Relaxed point defects in Ga2ZnSiN4 (Pmn21)

Each is one defect in a periodic cell, named by the atoms that it adds and removes. Nearby atoms may have rearranged, and its site needn't be the most stable one. Unless it was free, the lattice is the bulk crystal's, which may come from another functional.

Si in place of one N atom (Ga16N31Si9Zn8, charge +7), loosely relaxed in r2SCAN:
64
Lattice="6.3091 5.3704 -5.1044 6.3091 -5.3704 -5.1044 -6.3091 5.3704 -5.1044" pbc="T T T"
N 6.312 4.204 -13.645
Ga 4.747 3.596 -12.732
Ga 7.86 3.557 -12.709
Si 3.215 6.354 -12.687
N 3.195 0.966 -10.968
N 9.44 1.003 -10.954
N 3.186 6.453 -10.964
Ga 1.517 1.814 -10.872
N 1.434 8.942 -10.852
N 4.882 3.609 -10.809
N 7.722 3.605 -10.788
N 1.431 3.687 -10.787
N 6.276 0.767 -10.71
Zn 3.238 4.574 -10.27
Si 6.293 4.359 -10.193
Ga 1.56 7.126 -10.177
Ga 4.673 1.826 -10.125
Ga 7.883 1.784 -10.149
Zn 0.339 0.687 -8.74
N 6.31 4.353 -8.456
N -0.008 4.48 -8.523
N 6.273 -0.973 -8.437
N 4.426 1.788 -8.213
N 8.135 1.781 -8.245
Ga 1.655 3.73 -8.227
N 3.211 4.695 -8.189
N -1.717 7.147 -8.227
N 1.734 7.129 -8.239
N 9.523 -0.672 -8.147
N 3.061 -0.648 -8.094
N -1.489 1.779 -8.056
Ga -1.58 3.782 -7.783
Ga 7.929 -1.61 -7.685
N 1.457 1.902 -7.703
Ga 4.708 3.602 -7.662
Ga 7.901 3.597 -7.661
Ga 4.65 -1.683 -7.594
Zn 6.297 0.98 -7.648
Si -3.054 6.3 -7.601
Zn 0.016 6.307 -7.64
Si 3.111 6.33 -7.597
Si 3.074 0.992 -7.474
Si -0.108 1.894 -6.814
N -0.736 3.304 -5.937
N 3.149 1.01 -5.751
N 4.879 -1.733 -5.683
N 6.305 0.784 -5.668
N 4.846 3.553 -5.75
N 6.276 -4.697 -5.596
N -0.027 0.751 -5.519
Ga 4.717 -3.545 -5.157
Si 6.273 -0.846 -5.153
Si 6.286 4.253 -5.183
Zn 3.138 -0.933 -5.089
Ga 4.762 1.756 -5.042
Si -0.183 4.61 -4.979
Zn 3.449 4.657 -4.991
Ga -1.689 1.743 -4.865
Zn -3.491 4.666 -4.935
Ga 1.654 1.367 -4.751
N 3.139 -0.708 -3.047
N -1.765 1.834 -3.02
N 1.732 1.794 -2.928
Zn -0.125 0.799 -2.577

Si in place of one N atom (Ga16N31Si9Zn8, charge -1), loosely relaxed in r2SCAN:
64
Lattice="6.3091 5.3704 -5.1044 6.3091 -5.3704 -5.1044 -6.3091 5.3704 -5.1044" pbc="T T T"
N 6.314 4.34 -13.565
Ga 4.742 3.58 -12.744
Ga 7.881 3.589 -12.738
Si 3.173 6.337 -12.731
N 3.159 1.002 -11.009
N 9.503 1.1 -11.045
N 3.154 6.456 -11.007
N 1.407 3.622 -10.864
N 4.861 3.596 -10.815
N 7.706 3.579 -10.801
N 1.44 8.989 -10.816
N 6.207 0.832 -10.7
Ga 1.56 1.76 -10.289
Zn 3.152 4.555 -10.315
Ga 7.869 1.723 -10.214
Ga 4.667 1.813 -10.165
Si 6.276 4.376 -10.197
Ga 1.563 7.151 -10.196
Si 0.034 9.792 -10.203
N 6.306 4.317 -8.458
N -0.023 4.378 -8.536
N 6.224 -0.942 -8.382
N 1.74 1.699 -8.368
N 8.06 1.751 -8.268
N 3.218 4.697 -8.309
N -1.759 7.123 -8.272
N 1.727 7.123 -8.253
N 3.126 -0.755 -8.172
N -1.716 1.777 -8.248
N 4.535 1.776 -8.229
N 9.517 -0.703 -8.075
Ga 1.62 3.599 -7.882
Ga 7.879 -1.763 -7.757
Zn 0.027 0.867 -7.654
Si 3.13 0.912 -7.657
Ga 7.9 3.594 -7.656
Si 3.171 6.317 -7.684
Ga 4.687 -1.767 -7.629
Zn 6.295 0.92 -7.638
Ga -1.553 3.622 -7.64
Ga 4.691 3.625 -7.644
Zn -0.01 6.208 -7.645
Si -3.153 6.284 -7.634
N 3.183 0.885 -5.917
N 4.894 -1.763 -5.715
Si 1.645 3.631 -5.69
N 4.972 3.593 -5.721
N -1.505 3.651 -5.688
N 6.293 -4.656 -5.619
N -0.055 0.642 -5.626
N 6.307 0.763 -5.624
Si 6.3 -0.913 -5.156
Ga 4.766 -3.573 -5.09
Zn 3.155 -0.936 -5.093
Ga -1.547 1.791 -5.105
Ga 4.698 1.763 -5.116
Zn -3.197 4.521 -5.085
Ga 1.557 1.552 -5.032
Si -0.155 4.551 -5.026
Zn 3.423 4.657 -4.994
N -1.722 1.781 -3.169
N 3.163 -0.747 -3.064
N 1.704 1.682 -3.067
Zn -0.041 0.826 -2.546

Si in place of one N atom (Ga16N31Si9Zn8, charge -3), loosely relaxed in r2SCAN:
64
Lattice="6.3091 5.3704 -5.1044 6.3091 -5.3704 -5.1044 -6.3091 5.3704 -5.1044" pbc="T T T"
N 6.289 4.359 -13.561
Ga 4.735 3.573 -12.742
Ga 7.838 3.579 -12.731
N 9.47 1.06 -11.157
N 3.144 6.449 -11.072
N 3.117 1.048 -11.014
N 1.391 3.613 -10.861
N 7.731 3.535 -10.791
N 4.869 3.581 -10.812
N 1.389 8.974 -10.82
N 6.218 0.873 -10.688
Ga 1.514 1.763 -10.284
Zn 3.161 4.57 -10.345
Ga 7.895 1.696 -10.236
Ga 4.644 1.799 -10.169
Si 6.303 4.316 -10.171
Ga 1.567 7.138 -10.23
Si -0.003 9.793 -10.2
N -0.029 4.391 -8.57
N -1.869 1.609 -8.499
N 1.725 1.695 -8.372
N 6.307 4.241 -8.433
N 6.251 -0.933 -8.325
N 7.998 1.713 -8.283
N 3.216 4.677 -8.349
N -1.761 7.102 -8.257
N 1.708 7.12 -8.301
N 4.501 1.757 -8.228
N 3.065 -0.752 -8.115
N 9.467 -0.789 -8.055
Ga 1.595 3.6 -7.903
Si 3.17 6.316 -7.776
Ga 4.662 -1.782 -7.703
Ga 7.863 -1.823 -7.733
Si 9.429 0.905 -7.702
Ga 7.938 3.565 -7.654
Si 3.093 0.908 -7.635
Zn 6.263 0.923 -7.622
Zn -0.08 1.029 -7.58
Ga 4.671 3.605 -7.642
Si -3.149 6.229 -7.628
Zn -0.021 6.164 -7.642
Ga -1.375 3.366 -7.482
N 3.19 0.881 -5.895
N 4.884 -1.778 -5.772
N 6.289 -4.678 -5.685
Si 1.532 3.624 -5.7
N 4.93 3.587 -5.71
N 0.022 0.549 -5.565
N 6.287 0.761 -5.63
N -1.646 3.896 -5.456
Ga -1.461 1.906 -5.332
Ga 4.725 -3.616 -5.221
Si 6.276 -0.927 -5.172
Ga 4.694 1.756 -5.095
Zn 3.182 -0.96 -5.049
Ga 1.56 1.527 -5.029
Zn -3.339 4.595 -5.029
Si -0.219 4.621 -4.952
Zn 3.351 4.63 -5.001
N -1.725 1.77 -3.271
N 1.709 1.631 -3.079
N 3.218 -0.811 -3.021
Zn -0.066 0.795 -2.625

Si in place of one N atom (Ga16N31Si9Zn8, charge +2, atomic moments summing to 1.9 μB), relaxed in r2SCAN:
64
Lattice="6.3091 5.3704 -5.1044 6.3091 -5.3704 -5.1044 -6.3091 5.3704 -5.1044" pbc="T T T"
N 6.308 4.348 -13.565
Ga 4.746 3.579 -12.746
Ga 7.881 3.595 -12.75
Si 3.153 6.341 -12.736
N 3.159 1 -11.008
N 9.471 1.048 -11.021
N 3.151 6.427 -11.006
N 1.404 3.612 -10.816
N 4.87 3.608 -10.818
N 7.715 3.606 -10.81
N 1.434 8.979 -10.817
N 6.253 0.806 -10.714
Ga 1.548 1.73 -10.286
Zn 3.167 4.55 -10.307
Ga 4.673 1.82 -10.18
Ga 7.874 1.774 -10.195
Si 6.284 4.388 -10.198
Ga 1.564 7.144 -10.196
Si 0.037 9.793 -10.197
N 6.309 4.339 -8.461
N -0.035 4.381 -8.512
N 6.259 -0.975 -8.405
N 1.727 1.709 -8.33
N -1.731 1.767 -8.254
N 8.046 1.76 -8.263
N -1.749 7.126 -8.264
N 1.724 7.123 -8.252
N 3.141 -0.743 -8.175
N 4.55 1.767 -8.248
N 3.201 4.669 -8.244
N 9.478 -0.718 -8.11
Ga 1.624 3.594 -8.079
Ga 7.883 -1.764 -7.672
Zn -0.003 0.856 -7.663
Si 3.146 0.919 -7.67
Ga -1.585 3.61 -7.666
Ga 4.73 3.604 -7.654
Ga 7.895 3.602 -7.655
Zn -0.006 6.234 -7.662
Si 3.152 6.324 -7.669
Ga 4.68 -1.784 -7.635
Zn 6.307 0.925 -7.637
Si -3.137 6.289 -7.634
N 3.171 0.965 -5.917
N 4.874 -1.753 -5.72
N -1.454 3.622 -5.708
Si 1.684 3.625 -5.742
N 4.942 3.592 -5.719
N 6.283 -4.656 -5.619
N -0.044 0.682 -5.626
N 6.306 0.754 -5.63
Ga 4.761 -3.564 -5.091
Zn 3.154 -0.925 -5.095
Si 6.28 -0.909 -5.149
Ga -1.573 1.769 -5.089
Ga 4.737 1.761 -5.095
Zn -3.206 4.516 -5.091
Ga 1.574 1.426 -4.979
Si -0.238 4.593 -4.991
Zn 3.517 4.714 -4.952
N -1.735 1.765 -3.157
N 3.154 -0.735 -3.071
N 1.713 1.722 -3.089
Zn -0.049 0.827 -2.533

Si in place of one N atom (Ga16N31Si9Zn8, charge +4, atomic moments summing to 0.6 μB), relaxed in r2SCAN:
64
Lattice="6.3091 5.3704 -5.1044 6.3091 -5.3704 -5.1044 -6.3091 5.3704 -5.1044" pbc="T T T"
N 6.28 4.434 -13.567
Ga 7.817 3.601 -12.868
Ga 4.709 3.648 -12.773
N 9.465 1.04 -11.045
N 3.155 1.11 -11.013
N 3.156 6.418 -11.031
N 1.343 3.66 -10.85
N 6.279 0.741 -10.777
N 4.97 3.66 -10.849
N 7.887 3.709 -10.832
N 1.394 8.991 -10.723
Ga 7.826 1.686 -10.303
Ga 1.553 1.838 -10.264
Ga 4.757 1.838 -10.262
Zn 3.156 4.526 -10.256
Si 6.358 4.492 -10.217
Ga 1.56 7.127 -10.214
N 6.342 -0.936 -8.464
N -0.005 4.412 -8.486
N 6.316 4.412 -8.486
N -1.766 1.849 -8.32
N 8.076 1.848 -8.32
N 1.7 1.853 -8.318
N 4.609 1.853 -8.316
N -1.75 7.167 -8.301
N 1.732 7.163 -8.278
N 9.465 -0.686 -8.191
N 3.156 4.696 -8.226
Ga 4.806 -1.77 -7.766
Si 3.154 1.171 -7.783
Ga 7.913 -1.723 -7.67
N 3.157 -0.591 -7.701
Zn 0.004 0.924 -7.693
Zn 6.306 0.923 -7.692
Si 9.465 0.957 -7.657
Ga 1.596 3.7 -7.69
Ga 4.716 3.699 -7.69
Zn -0.029 6.28 -7.711
Si 3.156 6.343 -7.687
Ga -1.435 3.652 -7.52
Ga 7.746 3.652 -7.519
Si 3.161 -0.578 -5.899
N 6.341 -4.63 -5.673
N 4.738 -1.664 -5.73
N 0.056 0.774 -5.668
N 6.256 0.773 -5.667
N 1.438 3.647 -5.743
N 4.873 3.645 -5.742
N -1.391 3.62 -5.619
Zn -3.153 4.536 -5.452
Ga 4.794 -3.683 -5.199
Si 6.265 -0.879 -5.114
Ga -1.557 1.756 -5.11
Ga 1.584 1.823 -5.12
Ga 4.728 1.821 -5.117
Si 0.033 4.463 -5.093
Zn 3.156 4.53 -5.116
Si 6.279 4.462 -5.093
Zn 3.154 -2.109 -4.147
N -1.729 1.792 -3.175
N 1.752 1.797 -3.198
N 3.156 -0.75 -2.77
Zn 0.031 0.909 -2.607
Si 3.156 0.985 -2.559

Si in place of one N atom (Ga16N31Si9Zn8, charge +6, atomic moments summing to 0.5 μB), loosely relaxed in r2SCAN:
64
Lattice="6.3091 5.3704 -5.1044 6.3091 -5.3704 -5.1044 -6.3091 5.3704 -5.1044" pbc="T T T"
N 6.308 4.201 -13.646
Ga 4.744 3.596 -12.73
Ga 7.859 3.557 -12.709
Si 3.211 6.345 -12.691
N 3.206 0.965 -10.972
N 9.448 0.991 -10.953
N 3.179 6.444 -10.964
Ga 1.528 1.813 -10.861
N 4.907 3.603 -10.802
N 7.729 3.605 -10.79
N 1.431 3.684 -10.758
N 1.418 8.942 -10.85
N 6.313 0.723 -10.697
Zn 3.249 4.562 -10.266
Ga 7.886 1.781 -10.16
Si 6.317 4.387 -10.188
Ga 1.553 7.123 -10.179
Ga 4.718 1.783 -10.133
Zn 0.344 0.682 -8.738
N 6.307 4.351 -8.451
N -0.022 4.475 -8.514
N 6.276 -0.985 -8.424
N 4.426 1.786 -8.218
N 8.135 1.78 -8.248
Ga 1.646 3.738 -8.199
N 3.21 4.696 -8.19
N -1.718 7.141 -8.228
N 1.735 7.127 -8.24
N 9.521 -0.679 -8.138
N 3.055 -0.648 -8.096
N -1.501 1.768 -8.07
Ga -1.596 3.783 -7.753
Ga 7.922 -1.604 -7.654
Zn 6.295 0.954 -7.662
N 1.45 1.901 -7.706
Ga 4.709 3.6 -7.662
Ga 7.896 3.595 -7.661
Ga 4.659 -1.675 -7.602
Si -3.068 6.298 -7.611
Zn 0.016 6.3 -7.619
Si 3.118 6.332 -7.594
Si 3.075 0.99 -7.472
Si -0.13 1.891 -6.818
N -0.806 3.297 -5.952
N 4.867 -1.734 -5.68
N 6.303 0.775 -5.669
N 3.145 1.015 -5.749
N 4.819 3.562 -5.742
N 6.279 -4.695 -5.598
N -0.01 0.779 -5.505
Ga 4.71 -3.558 -5.151
Si 6.264 4.26 -5.185
Zn 3.116 -0.896 -5.078
Si 6.264 -0.856 -5.143
Ga 4.764 1.755 -5.048
Si 0.049 4.503 -5.009
Zn 3.274 4.568 -5.029
Ga -1.696 1.76 -4.873
Zn -3.477 4.66 -4.945
Ga 1.673 1.677 -4.812
N 3.132 -0.711 -3.045
N -1.765 1.835 -3.023
N 1.735 1.802 -2.912
Zn -0.097 0.811 -2.605

Si in place of one Zn atom (Ga16N32Si9Zn7, charge +2), relaxed in r2SCAN:
64
Lattice="6.3091 5.3704 -5.1044 6.3091 -5.3704 -5.1044 -6.3091 5.3704 -5.1044" pbc="T T T"
N 6.3 4.35 -13.569
Ga 4.713 3.604 -12.8
Ga 7.884 3.606 -12.759
N 9.464 0.999 -11.057
N 3.155 1.01 -11.018
N 3.154 6.185 -10.946
N 7.649 3.59 -10.819
N 1.43 8.971 -10.821
N 6.287 0.745 -10.716
N 1.624 3.731 -10.739
N 4.689 3.727 -10.742
Ga 1.599 1.743 -10.188
Ga 4.711 1.742 -10.187
Ga 7.876 1.753 -10.207
Si 0.023 4.465 -10.184
Si 3.158 4.546 -10.223
Si 6.286 4.466 -10.184
Ga 1.538 7.154 -10.198
N 6.319 -1.022 -8.463
N 0.007 4.355 -8.458
N 6.303 4.356 -8.458
N 3.154 4.662 -8.413
N 1.742 1.756 -8.255
N 4.568 1.755 -8.255
N -1.733 7.134 -8.251
N 1.727 7.134 -8.272
N 3.155 -0.739 -8.155
N 9.464 -0.74 -8.193
N -1.746 1.748 -8.24
N 8.056 1.748 -8.239
Ga 4.734 -1.765 -7.655
Ga 7.907 -1.767 -7.694
Zn 0.002 0.858 -7.665
Zn 6.308 0.858 -7.665
Si 9.464 0.907 -7.673
Ga -1.591 3.607 -7.667
Ga 1.563 3.583 -7.663
Ga 4.747 3.584 -7.665
Ga 7.901 3.607 -7.667
Zn -0.003 6.236 -7.652
Si 3.155 6.344 -7.696
Si 3.155 0.927 -7.639
N 3.155 1.011 -5.899
N 4.969 -1.781 -5.715
N -1.429 3.6 -5.717
N 1.424 3.628 -5.731
N 4.885 3.628 -5.733
N 6.332 -4.624 -5.613
N -0.001 0.739 -5.624
N 6.312 0.738 -5.623
Ga 4.743 -3.618 -5.103
Zn 3.154 -0.869 -5.122
Ga -1.537 1.782 -5.094
Ga 1.577 1.774 -5.103
Ga 4.734 1.774 -5.103
Si -0.007 4.435 -5.108
Si 6.316 4.436 -5.109
Zn -3.154 4.504 -5.096
Zn 3.155 4.508 -5.124
N -1.727 1.763 -3.168
N 3.155 -0.731 -3.085
N 1.734 1.764 -3.147
Si 3.155 0.932 -2.554
Zn 0.003 0.866 -2.548

Si in place of one Ga atom (Ga15N32Si9Zn8, charge +1), relaxed in r2SCAN:
64
Lattice="6.3091 5.3704 -5.1044 6.3091 -5.3704 -5.1044 -6.3091 5.3704 -5.1044" pbc="T T T"
N 6.318 4.356 -13.561
Ga 4.728 3.605 -12.763
Ga 7.899 3.598 -12.75
N 9.483 1.008 -11.009
N 3.028 1.1 -10.976
N 3.15 6.368 -11.01
N 1.394 3.455 -10.765
N 4.893 3.61 -10.817
N 7.734 3.613 -10.807
N 1.433 8.977 -10.815
N 6.291 0.729 -10.724
Si 1.579 1.772 -10.213
Ga 4.737 1.781 -10.202
Ga 7.882 1.764 -10.209
Si -0.017 4.405 -10.19
Si 6.313 4.434 -10.209
Zn 3.166 4.502 -10.209
Ga 1.575 7.13 -10.2
Si 0.041 9.809 -10.191
N 6.315 -1.027 -8.46
N -0.008 4.343 -8.457
N 6.311 4.364 -8.46
N 1.76 1.759 -8.434
N -1.737 1.753 -8.259
N 4.585 1.762 -8.265
N 8.045 1.755 -8.262
N 1.738 7.126 -8.253
N 3.156 -0.733 -8.179
N 9.453 -0.743 -8.157
N 3.154 4.633 -8.175
N -1.749 7.126 -8.249
Ga 4.723 -1.771 -7.659
Ga 7.891 -1.786 -7.663
Zn -0.006 0.857 -7.669
Si 3.169 0.935 -7.693
Zn 6.315 0.854 -7.662
Si 9.458 0.93 -7.652
Ga 1.583 3.611 -7.676
Ga 4.732 3.609 -7.654
Ga 7.892 3.597 -7.661
Zn -0.002 6.228 -7.662
Si 3.158 6.302 -7.651
Ga -1.592 3.601 -7.648
N 3.143 1.05 -5.951
N 4.878 -1.758 -5.711
N -1.43 3.616 -5.703
N 1.413 3.605 -5.733
N 4.919 3.645 -5.705
N 6.453 -4.568 -5.558
N 0.004 0.732 -5.638
N 6.326 0.698 -5.616
Ga 4.742 -3.59 -5.095
Zn 3.149 -0.838 -5.109
Ga -1.572 1.762 -5.103
Ga 1.563 1.771 -5.114
Ga 4.744 1.771 -5.11
Si -0.002 4.429 -5.104
Zn -3.156 4.498 -5.105
Zn 3.153 4.503 -5.104
N -1.729 1.75 -3.15
N 1.724 1.756 -3.176
N 3.152 -0.718 -3.043
Zn 0.004 0.866 -2.565
Si 3.127 0.95 -2.554
